Relaxed surfaces of Cu2ZnGeSe4 (I-42m)

Miller indices refer to the conventional cell with roughly a = 5.7 Å, c = 11.3 Å. A slab's termination, or an adsorbate's site, needn't be the most stable one. Unless it was free, the lattice is the bulk crystal's, which may come from another functional.

A (110) slab (6 Cu, 3 Ge, 12 Se and 3 Zn atoms), relaxed in RPBE with the first 12 atoms held:
24
Lattice="7.0163 0 0 -2.3461 6.6124 0 0 0 24.3016" pbc="T T F"
Se 1.217 4.096 5.638
Se 5.86 0.817 5.871
Cu -0.805 3.143 6.359
Cu 1.439 6.32 6.359
Zn 2.221 3.387 7.719
Ge 6.989 0.019 7.846
Se 2.326 0.807 7.907
Se 4.687 4.15 7.907
Cu 3.508 0 9.91
Se 5.804 0.856 9.868
Cu -1.173 3.306 9.91
Se 1.123 4.162 9.953
Ge 2.343 3.301 11.906
Zn -2.343 6.61 11.917
Se 2.422 0.818 11.956
Se 4.709 4.057 11.956
Se 1.161 4.136 13.911
Cu 3.563 0.023 14.036
Se 5.875 0.806 13.984
Cu 5.84 3.247 14.036
Zn 2.777 2.994 15.499
Se 2.432 0.657 16.095
Se 4.864 4.101 16.095
Ge 6.988 0.02 16.169

A (110) slab (6 Cu, 3 Ge, 12 Se and 3 Zn atoms), relaxed in RPBE with the first 12 atoms held:
24
Lattice="7.0163 0 0 -2.3461 6.6124 0 0 0 24.3016" pbc="T T F"
Ge 6.966 0.035 5.629
Se 2.413 0.666 5.714
Se 4.849 4.115 5.714
Zn 2.764 3.004 6.302
Cu 3.541 0.04 7.78
Se 5.856 0.819 7.819
Cu 5.817 3.262 7.78
Se 1.141 4.149 7.879
Zn 0 0 9.868
Se 2.404 0.832 9.868
Ge 2.335 3.306 9.868
Se 4.69 4.068 9.868
Cu 3.505 0.003 11.894
Se 5.809 0.852 11.914
Cu 5.839 3.308 11.894
Se 1.129 4.158 11.857
Ge 6.993 0.016 13.94
Se 2.33 0.805 13.895
Se 4.69 4.148 13.895
Zn 2.226 3.383 14.088
Cu -0.805 3.138 15.444
Cu 1.444 6.322 15.444
Se 5.865 0.813 15.916
Se 1.215 4.098 16.162

A (110) slab with S added as an adsorbate (6 Cu, 3 Ge, 1 S, 12 Se and 3 Zn atoms), relaxed in RPBE with the first 12 atoms held:
25
Lattice="7.0163 0 0 -2.3461 6.6124 0 0 0 24.3016" pbc="T T F"
Se 1.217 4.096 5.638
Se 5.86 0.817 5.871
Cu -0.805 3.143 6.359
Cu 1.439 6.32 6.359
Zn 2.221 3.387 7.719
Ge 6.989 0.019 7.846
Se 2.326 0.807 7.907
Se 4.687 4.15 7.907
Cu 3.508 0 9.91
Se 5.804 0.856 9.868
Cu -1.173 3.306 9.91
Se 1.123 4.162 9.953
Zn -0.001 0 11.921
Ge 2.331 3.309 11.924
Se 2.423 0.826 11.954
Se 4.702 4.053 11.954
Se 5.826 0.84 13.919
Se 1.138 4.152 13.922
Cu 3.491 0.052 14.091
Cu 5.788 3.305 14.091
Zn 2.733 3.025 15.547
Ge 6.962 0.038 16.031
Se 2.382 0.678 16.15
Se 4.827 4.141 16.15
S 5.809 0.853 17.625

A (110) slab with S added as an adsorbate (6 Cu, 3 Ge, 1 S, 12 Se and 3 Zn atoms), relaxed in RPBE with the first 12 atoms held:
25
Lattice="7.0163 0 0 -2.3461 6.6124 0 0 0 24.3016" pbc="T T F"
Se 1.217 4.096 5.638
Se 5.86 0.817 5.871
Cu -0.805 3.143 6.359
Cu 1.439 6.32 6.359
Zn 2.221 3.387 7.719
Ge 6.989 0.019 7.846
Se 2.326 0.807 7.907
Se 4.687 4.15 7.907
Cu 3.508 0 9.91
Se 5.804 0.856 9.868
Cu -1.173 3.306 9.91
Se 1.123 4.162 9.953
Ge 2.322 3.306 11.925
Zn -2.335 6.61 11.902
Se 2.412 0.826 11.954
Se 4.699 4.064 11.953
Se 5.778 0.868 13.857
Cu 5.814 3.317 14.001
Se 1.175 4.15 13.955
Cu 3.454 0.064 14.113
Zn 2.736 2.909 15.516
Ge 6.83 0.318 16.048
Se 2.302 0.64 16.167
Se 4.918 3.788 16.236
S 5.789 1.91 17.361
